Relaxed structures from a DFT study of an adlayer of SiF on Si/Ti-terminated C54-TiSi2(131) (axes a < b < c)

They can include metastable forms and reference structures, such as a clean host or a free molecule. Learned potentials proposed many of the starting structures, and made any amorphous part.

A slab (FSi49Ti24), relaxed in rev-vdW-DF2 with the first 36 atoms held:
74
Lattice="11.2998 0 0 -0.3276 9.7828 0 0 0 25" pbc="T T F"
Ti 2.534 0.134 6.02
Si -0.004 1.211 6
Si 8.731 2.317 6.04
Ti 6.192 3.394 6.02
Si 3.653 4.472 6
Si 1.088 5.578 6.04
Ti 9.849 6.655 6.02
Si 7.311 7.733 6
Si 4.746 8.839 6.04
Si 6.667 0.95 6.575
Si 4.103 2.057 6.615
Ti 1.564 3.134 6.596
Si 10.325 4.211 6.575
Si 7.76 5.317 6.615
Ti 5.221 6.395 6.596
Si 2.682 7.472 6.575
Si 0.117 8.578 6.615
Ti 8.879 9.656 6.596
Si 4.083 0.167 8.302
Si 1.518 1.274 8.342
Ti 10.279 2.351 8.322
Si 7.74 3.428 8.302
Si 5.175 4.535 8.342
Ti 2.636 5.612 8.322
Si 0.098 6.689 8.302
Si 8.832 7.796 8.342
Ti 6.294 8.873 8.322
Si 8.189 1.013 8.918
Ti 5.651 2.09 8.898
Si 3.112 3.168 8.878
Si 0.547 4.274 8.918
Ti 9.308 5.351 8.898
Si 6.769 6.428 8.878
Si 4.204 7.535 8.918
Ti 1.666 8.612 8.898
Si 10.427 9.69 8.878
Si 0.511 2.395 10.618
Si 4.189 5.628 10.598
Si 1.66 6.746 10.61
Si 7.806 8.918 10.591
Si 5.586 0.268 10.689
Ti 3.048 1.333 10.676
Si 9.256 3.53 10.692
Ti 6.706 4.588 10.671
Ti 10.358 7.87 10.754
Ti 9.727 1.044 11.232
Si 7.221 2.154 11.178
Ti 2.087 4.299 11.227
Si 10.89 5.416 11.188
Ti 5.733 7.566 11.217
Si 3.242 8.667 11.166
Si 0.959 0.015 11.308
Si 4.614 3.252 11.283
Si 8.248 6.524 11.29
Ti 3.199 6.766 12.845
Ti 7.11 0.289 12.872
Ti 10.782 3.578 12.903
Si 8.332 4.565 12.946
Si 5.653 5.699 12.944
Si 0.84 7.658 12.895
Si 4.667 1.277 12.953
Si 2.021 2.465 12.995
Si 9.114 8.97 12.963
Ti 9.879 6.581 13.421
Ti 2.195 9.752 13.422
Si -0.029 1.191 13.501
Si 8.69 2.145 13.492
Ti 6.206 3.253 13.465
Si 3.621 4.304 13.512
Si 7.184 7.589 13.538
Si 4.715 8.661 13.513
Si 1.161 5.331 13.61
Si 10.977 8.859 14.564
F -0.248 8.817 16.189

A slab (FSi49Ti24), relaxed in rev-vdW-DF2 with the first 36 atoms held:
74
Lattice="11.2998 0 0 -0.3276 9.7828 0 0 0 25" pbc="T T F"
Ti 2.534 0.134 6.02
Si -0.004 1.211 6
Si 8.731 2.317 6.04
Ti 6.192 3.394 6.02
Si 3.653 4.472 6
Si 1.088 5.578 6.04
Ti 9.849 6.655 6.02
Si 7.311 7.733 6
Si 4.746 8.839 6.04
Si 6.667 0.95 6.575
Si 4.103 2.057 6.615
Ti 1.564 3.134 6.596
Si 10.325 4.211 6.575
Si 7.76 5.317 6.615
Ti 5.221 6.395 6.596
Si 2.682 7.472 6.575
Si 0.117 8.578 6.615
Ti 8.879 9.656 6.596
Si 4.083 0.167 8.302
Si 1.518 1.274 8.342
Ti 10.279 2.351 8.322
Si 7.74 3.428 8.302
Si 5.175 4.535 8.342
Ti 2.636 5.612 8.322
Si 0.098 6.689 8.302
Si 8.832 7.796 8.342
Ti 6.294 8.873 8.322
Si 8.189 1.013 8.918
Ti 5.651 2.09 8.898
Si 3.112 3.168 8.878
Si 0.547 4.274 8.918
Ti 9.308 5.351 8.898
Si 6.769 6.428 8.878
Si 4.204 7.535 8.918
Ti 1.666 8.612 8.898
Si 10.427 9.69 8.878
Si 5.619 0.227 10.634
Si 0.5 2.397 10.594
Si 4.178 5.645 10.628
Si 7.832 8.894 10.614
Ti 3.049 1.33 10.678
Si 9.248 3.517 10.683
Ti 6.713 4.581 10.657
Si 1.611 6.795 10.698
Ti 10.361 7.852 10.686
Ti 9.736 1.028 11.18
Si 7.227 2.128 11.195
Ti 2.088 4.313 11.202
Si 10.882 5.412 11.174
Ti 5.741 7.553 11.238
Si 3.243 8.682 11.22
Si 0.955 0.002 11.277
Si 4.621 3.25 11.298
Si 8.257 6.519 11.288
Si 8.338 4.528 12.848
Ti 7.148 0.237 12.871
Si 4.745 1.266 12.909
Si 1.905 2.475 12.931
Ti 10.765 3.539 12.88
Ti 3.145 6.806 12.909
Si 5.645 5.697 12.995
Si 0.702 7.833 12.951
Si 9.283 8.987 12.969
Ti 2.562 0.097 13.492
Si 11.225 1.049 13.479
Si 8.788 2.022 13.494
Si 3.556 4.351 13.531
Si 1.052 5.393 13.5
Ti 9.856 6.521 13.453
Si 7.273 7.546 13.511
Si 4.758 8.642 13.562
Ti 6.227 3.241 13.705
Si 3.552 2.277 14.799
F 6.486 3.399 15.477

A slab (FSi49Ti24), relaxed in rev-vdW-DF2 with the first 36 atoms held:
74
Lattice="11.2998 0 0 -0.3276 9.7828 0 0 0 25" pbc="T T F"
Ti 2.534 0.134 6.02
Si -0.004 1.211 6
Si 8.731 2.317 6.04
Ti 6.192 3.394 6.02
Si 3.653 4.472 6
Si 1.088 5.578 6.04
Ti 9.849 6.655 6.02
Si 7.311 7.733 6
Si 4.746 8.839 6.04
Si 6.667 0.95 6.575
Si 4.103 2.057 6.615
Ti 1.564 3.134 6.596
Si 10.325 4.211 6.575
Si 7.76 5.317 6.615
Ti 5.221 6.395 6.596
Si 2.682 7.472 6.575
Si 0.117 8.578 6.615
Ti 8.879 9.656 6.596
Si 4.083 0.167 8.302
Si 1.518 1.274 8.342
Ti 10.279 2.351 8.322
Si 7.74 3.428 8.302
Si 5.175 4.535 8.342
Ti 2.636 5.612 8.322
Si 0.098 6.689 8.302
Si 8.832 7.796 8.342
Ti 6.294 8.873 8.322
Si 8.189 1.013 8.918
Ti 5.651 2.09 8.898
Si 3.112 3.168 8.878
Si 0.547 4.274 8.918
Ti 9.308 5.351 8.898
Si 6.769 6.428 8.878
Si 4.204 7.535 8.918
Ti 1.666 8.612 8.898
Si 10.427 9.69 8.878
Si 0.515 2.38 10.618
Si 4.185 5.632 10.614
Si 1.636 6.753 10.63
Si 7.816 8.915 10.619
Si 5.588 0.265 10.694
Ti 3.051 1.33 10.669
Si 9.259 3.522 10.684
Ti 6.706 4.59 10.672
Ti 10.359 7.852 10.677
Ti 9.726 1.035 11.225
Si 7.226 2.151 11.182
Ti 2.092 4.292 11.202
Si 10.889 5.419 11.223
Ti 5.732 7.562 11.201
Si 3.237 8.662 11.179
Si 4.613 3.253 11.283
Si 8.257 6.526 11.294
Si 0.637 9.759 11.288
Ti 7.124 0.294 12.892
Si 4.663 1.279 12.926
Ti 10.791 3.55 12.905
Si 8.318 4.553 12.862
Ti 3.169 6.776 12.857
Si 0.728 7.725 12.902
Si 2.005 2.477 13.006
Si 5.667 5.719 12.981
Si 9.275 8.997 13.04
Si -0.018 1.119 13.467
Si 8.72 2.13 13.522
Ti 6.209 3.255 13.466
Si 3.626 4.305 13.488
Si 7.178 7.61 13.478
Si 4.732 8.641 13.52
Ti 2.174 9.734 13.481
Si 1.173 5.319 13.556
Ti 9.847 6.542 13.688
Si -0.12 8.945 14.837
F 9.636 6.161 15.438

A slab (F4Si52Ti24), relaxed in rev-vdW-DF2 with the first 36 atoms held:
80
Lattice="11.2998 0 0 -0.3276 9.7828 0 0 0 25" pbc="T T F"
Ti 2.534 0.134 6.02
Si -0.004 1.211 6
Si 8.731 2.317 6.04
Ti 6.192 3.394 6.02
Si 3.653 4.472 6
Si 1.088 5.578 6.04
Ti 9.849 6.655 6.02
Si 7.311 7.733 6
Si 4.746 8.839 6.04
Si 6.667 0.95 6.575
Si 4.103 2.057 6.615
Ti 1.564 3.134 6.596
Si 10.325 4.211 6.575
Si 7.76 5.317 6.615
Ti 5.221 6.395 6.596
Si 2.682 7.472 6.575
Si 0.117 8.578 6.615
Ti 8.879 9.656 6.596
Si 4.083 0.167 8.302
Si 1.518 1.274 8.342
Ti 10.279 2.351 8.322
Si 7.74 3.428 8.302
Si 5.175 4.535 8.342
Ti 2.636 5.612 8.322
Si 0.098 6.689 8.302
Si 8.832 7.796 8.342
Ti 6.294 8.873 8.322
Si 8.189 1.013 8.918
Ti 5.651 2.09 8.898
Si 3.112 3.168 8.878
Si 0.547 4.274 8.918
Ti 9.308 5.351 8.898
Si 6.769 6.428 8.878
Si 4.204 7.535 8.918
Ti 1.666 8.612 8.898
Si 10.427 9.69 8.878
Si 5.628 0.236 10.634
Si 0.5 2.393 10.581
Si 9.27 3.488 10.628
Si 4.144 5.642 10.594
Si 1.639 6.735 10.604
Ti 10.344 7.851 10.627
Si 7.826 8.899 10.573
Ti 3.05 1.328 10.738
Ti 6.709 4.612 10.742
Si 0.927 0.016 11.233
Ti 9.717 1.035 11.249
Si 7.211 2.156 11.191
Si 10.847 5.411 11.175
Ti 5.743 7.561 11.233
Si 3.234 8.664 11.192
Si 4.6 3.262 11.329
Ti 2.051 4.303 11.322
Si 8.276 6.527 11.308
Si 0.665 7.768 12.594
Ti 7.151 0.262 12.862
Ti 10.804 3.521 12.872
Si 8.471 4.433 12.935
Ti 3.088 6.819 12.929
Si 9.215 8.933 12.942
Si 4.787 1.139 12.954
Si 1.817 2.379 12.977
Si 5.486 5.717 12.963
Ti 6.167 3.302 13.441
Si 11.15 1.087 13.519
Si 3.583 4.349 13.5
Ti 9.882 6.56 13.489
Si 7.202 7.661 13.535
Ti 2.162 9.715 13.496
Si 8.712 2.101 13.609
Si 4.76 8.598 13.588
Si 0.963 5.447 13.654
Si 7.272 5.544 14.632
Si 3.591 2.243 14.66
Si 10.97 8.801 14.796
Si 1.596 7.426 15.033
F 7.421 5.573 16.242
F 3.781 2.313 16.264
F 10.356 9.189 16.254
F 2.027 7.118 16.562

A slab (F4Si52Ti24), relaxed in rev-vdW-DF2 with the first 36 atoms held:
80
Lattice="11.2998 0 0 -0.3276 9.7828 0 0 0 25" pbc="T T F"
Ti 2.534 0.134 6.02
Si -0.004 1.211 6
Si 8.731 2.317 6.04
Ti 6.192 3.394 6.02
Si 3.653 4.472 6
Si 1.088 5.578 6.04
Ti 9.849 6.655 6.02
Si 7.311 7.733 6
Si 4.746 8.839 6.04
Si 6.667 0.95 6.575
Si 4.103 2.057 6.615
Ti 1.564 3.134 6.596
Si 10.325 4.211 6.575
Si 7.76 5.317 6.615
Ti 5.221 6.395 6.596
Si 2.682 7.472 6.575
Si 0.117 8.578 6.615
Ti 8.879 9.656 6.596
Si 4.083 0.167 8.302
Si 1.518 1.274 8.342
Ti 10.279 2.351 8.322
Si 7.74 3.428 8.302
Si 5.175 4.535 8.342
Ti 2.636 5.612 8.322
Si 0.098 6.689 8.302
Si 8.832 7.796 8.342
Ti 6.294 8.873 8.322
Si 8.189 1.013 8.918
Ti 5.651 2.09 8.898
Si 3.112 3.168 8.878
Si 0.547 4.274 8.918
Ti 9.308 5.351 8.898
Si 6.769 6.428 8.878
Si 4.204 7.535 8.918
Ti 1.666 8.612 8.898
Si 10.427 9.69 8.878
Si 5.624 0.198 10.597
Ti 3.019 1.312 10.634
Si 0.491 2.423 10.603
Si 4.164 5.652 10.634
Si 1.626 6.722 10.605
Ti 10.336 7.851 10.635
Si 7.806 8.9 10.61
Si 9.223 3.525 10.717
Ti 6.702 4.574 10.671
Si 0.919 0.03 11.243
Ti 9.732 1.044 11.236
Si 7.195 2.13 11.187
Si 10.83 5.413 11.203
Si 3.198 8.653 11.184
Si 4.587 3.267 11.267
Si 8.252 6.511 11.32
Ti 5.728 7.553 11.338
Ti 2.069 4.304 11.36
Si 4.623 1.204 12.597
Si 0.673 7.785 12.597
Ti 7.091 0.272 12.93
Ti 10.777 3.558 12.925
Ti 3.123 6.804 12.931
Si 1.909 2.383 13.001
Si 8.301 4.558 13.014
Si 9.218 8.974 12.954
Si 5.727 5.653 13.06
Si 11.204 1.11 13.521
Si 8.705 2.145 13.504
Ti 6.134 3.087 13.523
Si 3.732 4.311 13.478
Ti 9.902 6.604 13.511
Si 7.326 7.53 13.544
Ti 2.208 9.716 13.54
Si 4.68 8.665 13.622
Si 0.993 5.462 13.667
Si 3.645 2.251 14.811
Si -0.285 8.831 14.793
Si 5.532 0.818 15.032
Si 1.63 7.42 15.038
F 3.067 2.686 16.269
F 10.396 9.184 16.257
F 5.973 0.538 16.564
F 2.045 7.125 16.573

A slab (F4Si52Ti24), relaxed in rev-vdW-DF2 with the first 36 atoms held:
80
Lattice="11.2998 0 0 -0.3276 9.7828 0 0 0 25" pbc="T T F"
Ti 2.534 0.134 6.02
Si -0.004 1.211 6
Si 8.731 2.317 6.04
Ti 6.192 3.394 6.02
Si 3.653 4.472 6
Si 1.088 5.578 6.04
Ti 9.849 6.655 6.02
Si 7.311 7.733 6
Si 4.746 8.839 6.04
Si 6.667 0.95 6.575
Si 4.103 2.057 6.615
Ti 1.564 3.134 6.596
Si 10.325 4.211 6.575
Si 7.76 5.317 6.615
Ti 5.221 6.395 6.596
Si 2.682 7.472 6.575
Si 0.117 8.578 6.615
Ti 8.879 9.656 6.596
Si 4.083 0.167 8.302
Si 1.518 1.274 8.342
Ti 10.279 2.351 8.322
Si 7.74 3.428 8.302
Si 5.175 4.535 8.342
Ti 2.636 5.612 8.322
Si 0.098 6.689 8.302
Si 8.832 7.796 8.342
Ti 6.294 8.873 8.322
Si 8.189 1.013 8.918
Ti 5.651 2.09 8.898
Si 3.112 3.168 8.878
Si 0.547 4.274 8.918
Ti 9.308 5.351 8.898
Si 6.769 6.428 8.878
Si 4.204 7.535 8.918
Ti 1.666 8.612 8.898
Si 10.427 9.69 8.878
Si 5.617 0.215 10.618
Ti 3.028 1.329 10.643
Si 0.508 2.373 10.584
Si 9.271 3.48 10.632
Si 4.158 5.647 10.583
Si 1.622 6.738 10.629
Si 7.801 8.895 10.607
Ti 6.725 4.569 10.653
Ti 10.371 7.846 10.666
Si 7.206 2.143 11.206
Si 10.868 5.413 11.222
Si 3.205 8.668 11.195
Ti 9.725 1.026 11.252
Si 4.6 3.284 11.257
Ti 2.077 4.28 11.269
Si 8.265 6.513 11.3
Ti 5.71 7.563 11.326
Si 0.624 9.766 11.28
Si 4.644 1.242 12.615
Si 8.367 4.492 12.842
Si 0.739 7.742 12.844
Ti 7.073 0.299 12.944
Ti 10.789 3.507 12.863
Si 5.537 5.614 12.892
Ti 3.143 6.773 12.872
Si 9.155 8.916 12.925
Si 1.884 2.392 12.998
Si 11.13 1.075 13.538
Si 3.542 4.36 13.534
Si 7.169 7.558 13.547
Ti 2.548 0.011 13.612
Si 8.712 2.138 13.552
Ti 6.175 3.222 13.589
Si 1.051 5.374 13.588
Ti 9.832 6.555 13.678
Si 4.633 8.675 13.696
Si 3.681 2.319 14.822
Si 7.388 5.51 14.816
Si -0.189 8.826 14.794
Si 5.572 0.886 15.052
F 9.015 5.929 15.524
F 1.395 9.296 15.512
F 3.077 2.674 16.291
F 5.97 0.567 16.59

A slab (F4Si52Ti24), relaxed in rev-vdW-DF2 with the first 36 atoms held:
80
Lattice="11.2998 0 0 -0.3276 9.7828 0 0 0 25" pbc="T T F"
Ti 2.534 0.134 6.02
Si -0.004 1.211 6
Si 8.731 2.317 6.04
Ti 6.192 3.394 6.02
Si 3.653 4.472 6
Si 1.088 5.578 6.04
Ti 9.849 6.655 6.02
Si 7.311 7.733 6
Si 4.746 8.839 6.04
Si 6.667 0.95 6.575
Si 4.103 2.057 6.615
Ti 1.564 3.134 6.596
Si 10.325 4.211 6.575
Si 7.76 5.317 6.615
Ti 5.221 6.395 6.596
Si 2.682 7.472 6.575
Si 0.117 8.578 6.615
Ti 8.879 9.656 6.596
Si 4.083 0.167 8.302
Si 1.518 1.274 8.342
Ti 10.279 2.351 8.322
Si 7.74 3.428 8.302
Si 5.175 4.535 8.342
Ti 2.636 5.612 8.322
Si 0.098 6.689 8.302
Si 8.832 7.796 8.342
Ti 6.294 8.873 8.322
Si 8.189 1.013 8.918
Ti 5.651 2.09 8.898
Si 3.112 3.168 8.878
Si 0.547 4.274 8.918
Ti 9.308 5.351 8.898
Si 6.769 6.428 8.878
Si 4.204 7.535 8.918
Ti 1.666 8.612 8.898
Si 10.427 9.69 8.878
Si 5.628 0.228 10.637
Si 0.501 2.384 10.581
Si 9.287 3.495 10.625
Si 4.161 5.635 10.576
Si 1.653 6.747 10.598
Si 7.827 8.896 10.585
Ti 3.047 1.338 10.727
Ti 6.716 4.604 10.73
Ti 10.359 7.858 10.674
Ti 9.71 1.038 11.244
Si 7.22 2.148 11.19
Si 10.883 5.42 11.168
Si 3.223 8.677 11.188
Si 4.612 3.254 11.315
Ti 2.063 4.306 11.266
Si 8.279 6.521 11.298
Ti 5.735 7.558 11.257
Si 0.604 9.782 11.262
Si 0.757 7.705 12.75
Ti 7.154 0.254 12.875
Si 4.791 1.169 12.923
Ti 10.797 3.564 12.858
Si 8.457 4.429 12.899
Si 5.483 5.677 12.947
Ti 3.151 6.783 12.867
Si 1.801 2.449 12.954
Si 9.269 8.955 12.968
Ti 9.851 6.547 13.433
Ti 2.471 0.053 13.465
Ti 6.176 3.292 13.453
Si 3.54 4.337 13.511
Si 7.271 7.628 13.486
Si 11.098 1.194 13.571
Si 8.68 2.12 13.603
Si 1.033 5.441 13.62
Si 4.784 8.612 13.629
Si 7.278 5.513 14.618
Si 3.562 2.173 14.672
Si -0.067 8.919 14.652
Si 2.839 8.079 15.058
F 3.889 2.365 16.245
F 7.538 5.589 16.213
F 10.833 8.669 16.202
F 3.103 7.688 16.6

A slab (F6Si54Ti24), relaxed in rev-vdW-DF2 with the first 36 atoms held:
84
Lattice="11.2998 0 0 -0.3276 9.7828 0 0 0 25" pbc="T T F"
Ti 2.534 0.134 6.02
Si -0.004 1.211 6
Si 8.731 2.317 6.04
Ti 6.192 3.394 6.02
Si 3.653 4.472 6
Si 1.088 5.578 6.04
Ti 9.849 6.655 6.02
Si 7.311 7.733 6
Si 4.746 8.839 6.04
Si 6.667 0.95 6.575
Si 4.103 2.057 6.615
Ti 1.564 3.134 6.596
Si 10.325 4.211 6.575
Si 7.76 5.317 6.615
Ti 5.221 6.395 6.596
Si 2.682 7.472 6.575
Si 0.117 8.578 6.615
Ti 8.879 9.656 6.596
Si 4.083 0.167 8.302
Si 1.518 1.274 8.342
Ti 10.279 2.351 8.322
Si 7.74 3.428 8.302
Si 5.175 4.535 8.342
Ti 2.636 5.612 8.322
Si 0.098 6.689 8.302
Si 8.832 7.796 8.342
Ti 6.294 8.873 8.322
Si 8.189 1.013 8.918
Ti 5.651 2.09 8.898
Si 3.112 3.168 8.878
Si 0.547 4.274 8.918
Ti 9.308 5.351 8.898
Si 6.769 6.428 8.878
Si 4.204 7.535 8.918
Ti 1.666 8.612 8.898
Si 10.427 9.69 8.878
Si 5.599 0.208 10.616
Ti 3.022 1.315 10.641
Si 0.489 2.405 10.62
Si 9.257 3.469 10.616
Ti 6.68 4.576 10.641
Si 4.146 5.666 10.62
Si 1.615 6.73 10.616
Ti 10.337 7.836 10.641
Si 7.804 8.927 10.62
Si 7.162 2.135 11.197
Si 10.82 5.395 11.197
Si 3.178 8.656 11.197
Si 0.915 0.013 11.265
Si 4.573 3.273 11.265
Si 8.23 6.534 11.265
Ti 9.716 1.043 11.354
Ti 2.074 4.304 11.355
Ti 5.731 7.566 11.355
Si 4.622 1.234 12.632
Si 8.279 4.495 12.631
Si 0.637 7.755 12.632
Ti 7.105 0.291 12.944
Ti 10.762 3.552 12.945
Ti 3.12 6.814 12.944
Si 1.949 2.401 13.026
Si 5.605 5.661 13.025
Si 9.264 8.922 13.026
Si 0.008 1.062 13.52
Si 3.664 4.322 13.521
Si 7.322 7.583 13.519
Si 8.654 2.195 13.648
Ti 6.173 3.187 13.552
Si 1.013 5.457 13.649
Ti 9.83 6.447 13.552
Si 4.67 8.719 13.649
Ti 2.188 9.709 13.552
Si 3.699 2.283 14.861
Si 7.352 5.546 14.86
Si -0.286 8.807 14.861
Si 5.623 0.883 15.069
Si 9.273 4.142 15.068
Si 1.636 7.405 15.068
F 3.075 2.66 16.31
F 6.729 5.926 16.309
F 10.39 9.186 16.31
F 6.068 0.594 16.592
F 9.713 3.851 16.592
F 2.08 7.116 16.591

A slab (F6Si54Ti24), relaxed in rev-vdW-DF2 with the first 36 atoms held:
84
Lattice="11.2998 0 0 -0.3276 9.7828 0 0 0 25" pbc="T T F"
Ti 2.534 0.134 6.02
Si -0.004 1.211 6
Si 8.731 2.317 6.04
Ti 6.192 3.394 6.02
Si 3.653 4.472 6
Si 1.088 5.578 6.04
Ti 9.849 6.655 6.02
Si 7.311 7.733 6
Si 4.746 8.839 6.04
Si 6.667 0.95 6.575
Si 4.103 2.057 6.615
Ti 1.564 3.134 6.596
Si 10.325 4.211 6.575
Si 7.76 5.317 6.615
Ti 5.221 6.395 6.596
Si 2.682 7.472 6.575
Si 0.117 8.578 6.615
Ti 8.879 9.656 6.596
Si 4.083 0.167 8.302
Si 1.518 1.274 8.342
Ti 10.279 2.351 8.322
Si 7.74 3.428 8.302
Si 5.175 4.535 8.342
Ti 2.636 5.612 8.322
Si 0.098 6.689 8.302
Si 8.832 7.796 8.342
Ti 6.294 8.873 8.322
Si 8.189 1.013 8.918
Ti 5.651 2.09 8.898
Si 3.112 3.168 8.878
Si 0.547 4.274 8.918
Ti 9.308 5.351 8.898
Si 6.769 6.428 8.878
Si 4.204 7.535 8.918
Ti 1.666 8.612 8.898
Si 10.427 9.69 8.878
Si 5.609 0.205 10.586
Ti 3.026 1.322 10.624
Si 0.504 2.377 10.586
Si 9.28 3.491 10.622
Si 4.174 5.659 10.586
Si 1.628 6.74 10.629
Si 7.814 8.925 10.609
Ti 6.704 4.582 10.694
Ti 10.358 7.862 10.734
Si 7.175 2.133 11.153
Si 4.581 3.279 11.229
Ti 2.092 4.297 11.24
Si 10.854 5.407 11.215
Si 3.207 8.668 11.173
Si 8.236 6.529 11.293
Ti 5.71 7.576 11.321
Si 0.645 9.759 11.256
Ti 9.716 1.074 11.351
Si 4.652 1.241 12.585
Si 8.368 4.429 12.802
Ti 7.059 0.293 12.89
Si 1.96 2.401 12.899
Ti 3.191 6.785 12.872
Si 0.821 7.704 12.901
Ti 10.821 3.537 12.957
Si 5.622 5.689 13.029
Si 9.154 9.016 13.028
Si 3.644 4.332 13.45
Ti 2.56 0.033 13.478
Ti 6.117 3.198 13.471
Ti 9.774 6.561 13.476
Si 7.213 7.676 13.521
Si 0.037 0.978 13.579
Si 1.225 5.36 13.584
Si 8.528 2.168 13.682
Si 4.624 8.727 13.651
Si 7.559 5.667 14.713
Si 10.881 8.516 14.744
Si 3.69 2.279 14.775
Si 5.608 0.914 15.026
Si 10.271 2.397 15.18
Si 10.665 4.986 15.154
F 3.018 2.704 16.195
F 7.201 5.487 16.278
F 0.018 8.795 16.273
F 6.118 0.636 16.535
F -0.118 4.981 16.684
F 10.353 2.145 16.762

A slab (F6Si54Ti24), relaxed in rev-vdW-DF2 with the first 36 atoms held:
84
Lattice="11.2998 0 0 -0.3276 9.7828 0 0 0 25" pbc="T T F"
Ti 2.534 0.134 6.02
Si -0.004 1.211 6
Si 8.731 2.317 6.04
Ti 6.192 3.394 6.02
Si 3.653 4.472 6
Si 1.088 5.578 6.04
Ti 9.849 6.655 6.02
Si 7.311 7.733 6
Si 4.746 8.839 6.04
Si 6.667 0.95 6.575
Si 4.103 2.057 6.615
Ti 1.564 3.134 6.596
Si 10.325 4.211 6.575
Si 7.76 5.317 6.615
Ti 5.221 6.395 6.596
Si 2.682 7.472 6.575
Si 0.117 8.578 6.615
Ti 8.879 9.656 6.596
Si 4.083 0.167 8.302
Si 1.518 1.274 8.342
Ti 10.279 2.351 8.322
Si 7.74 3.428 8.302
Si 5.175 4.535 8.342
Ti 2.636 5.612 8.322
Si 0.098 6.689 8.302
Si 8.832 7.796 8.342
Ti 6.294 8.873 8.322
Si 8.189 1.013 8.918
Ti 5.651 2.09 8.898
Si 3.112 3.168 8.878
Si 0.547 4.274 8.918
Ti 9.308 5.351 8.898
Si 6.769 6.428 8.878
Si 4.204 7.535 8.918
Ti 1.666 8.612 8.898
Si 10.427 9.69 8.878
Si 5.598 0.2 10.593
Ti 3.03 1.333 10.636
Si 0.504 2.396 10.615
Si 9.284 3.488 10.613
Si 4.173 5.658 10.605
Si 1.623 6.738 10.638
Si 7.795 8.917 10.593
Ti 6.7 4.58 10.661
Ti 10.363 7.865 10.728
Si 7.17 2.131 11.14
Si 4.591 3.284 11.242
Si 10.852 5.398 11.225
Si 3.195 8.662 11.189
Si 0.955 0.002 11.328
Ti 9.723 1.054 11.262
Ti 2.094 4.297 11.264
Si 8.227 6.543 11.268
Ti 5.706 7.565 11.338
Si 4.65 1.256 12.601
Si 8.351 4.479 12.703
Ti 7.052 0.276 12.874
Ti 3.177 6.759 12.898
Si 0.823 7.694 12.931
Si 1.934 2.443 12.983
Ti 10.767 3.533 13.004
Si 9.122 9.033 12.987
Si 5.645 5.665 13.073
Ti 9.767 6.626 13.426
Ti 2.558 0.047 13.492
Si -0.004 1.071 13.498
Si 8.645 2.111 13.451
Si 3.65 4.331 13.512
Si 7.254 7.608 13.48
Ti 6.208 3.182 13.554
Si 1.157 5.334 13.634
Si 4.611 8.721 13.644
Si 10.879 8.706 14.668
Si 3.691 2.274 14.824
Si 7.733 5.549 14.84
Si 5.616 0.882 15.042
Si 10.439 5.159 15.274
Si 8.946 3.311 15.416
F 3.061 2.659 16.271
F 7.111 5.949 16.286
F -0.187 8.861 16.255
F 6.087 0.593 16.559
F 11.112 5.282 16.738
F 9.024 2.467 16.786

A slab (F8Si56Ti24), relaxed in rev-vdW-DF2 with the first 36 atoms held:
88
Lattice="11.2998 0 0 -0.3276 9.7828 0 0 0 25" pbc="T T F"
Ti 2.534 0.134 6.02
Si -0.004 1.211 6
Si 8.731 2.317 6.04
Ti 6.192 3.394 6.02
Si 3.653 4.472 6
Si 1.088 5.578 6.04
Ti 9.849 6.655 6.02
Si 7.311 7.733 6
Si 4.746 8.839 6.04
Si 6.667 0.95 6.575
Si 4.103 2.057 6.615
Ti 1.564 3.134 6.596
Si 10.325 4.211 6.575
Si 7.76 5.317 6.615
Ti 5.221 6.395 6.596
Si 2.682 7.472 6.575
Si 0.117 8.578 6.615
Ti 8.879 9.656 6.596
Si 4.083 0.167 8.302
Si 1.518 1.274 8.342
Ti 10.279 2.351 8.322
Si 7.74 3.428 8.302
Si 5.175 4.535 8.342
Ti 2.636 5.612 8.322
Si 0.098 6.689 8.302
Si 8.832 7.796 8.342
Ti 6.294 8.873 8.322
Si 8.189 1.013 8.918
Ti 5.651 2.09 8.898
Si 3.112 3.168 8.878
Si 0.547 4.274 8.918
Ti 9.308 5.351 8.898
Si 6.769 6.428 8.878
Si 4.204 7.535 8.918
Ti 1.666 8.612 8.898
Si 10.427 9.69 8.878
Si 5.612 0.204 10.607
Ti 3.029 1.316 10.623
Si 0.491 2.41 10.596
Si 4.155 5.67 10.618
Si 1.621 6.722 10.601
Ti 10.352 7.84 10.623
Si 7.807 8.905 10.613
Si 9.233 3.507 10.686
Ti 6.692 4.592 10.7
Si 0.927 0.028 11.239
Ti 9.733 1.033 11.243
Si 7.181 2.131 11.198
Si 4.585 3.259 11.248
Si 10.826 5.399 11.193
Si 3.185 8.659 11.191
Ti 2.072 4.296 11.317
Si 8.258 6.516 11.288
Ti 5.74 7.563 11.38
Si 4.61 1.203 12.615
Si 0.678 7.784 12.592
Ti 7.095 0.26 12.935
Ti 10.781 3.551 12.92
Si 8.253 4.569 12.878
Ti 3.121 6.797 12.929
Si 9.257 8.967 12.922
Si 1.918 2.391 12.987
Si 5.601 5.694 13.115
Si 3.644 4.293 13.44
Si 11.256 1.08 13.483
Si 8.703 2.181 13.506
Ti 9.901 6.559 13.543
Ti 2.185 9.718 13.543
Ti 6.137 3.098 13.644
Si 1.037 5.438 13.602
Si 7.385 7.638 13.608
Si 4.636 8.704 13.626
Si 3.61 2.263 14.831
Si 10.975 8.813 14.81
Si 1.59 7.392 15.034
Si 5.522 0.832 15.066
Si 9.846 4.426 15.22
Si 6.235 5.221 15.354
Si 8.272 6.417 15.54
Si 7.769 3.332 15.64
F 3.044 2.713 16.279
F 10.393 9.265 16.253
F 5.08 5.467 16.454
F 5.847 0.446 16.597
F 10.761 4.415 16.56
F 1.968 7.071 16.565
F 8.41 7.123 16.979
F 7.679 2.662 17.1
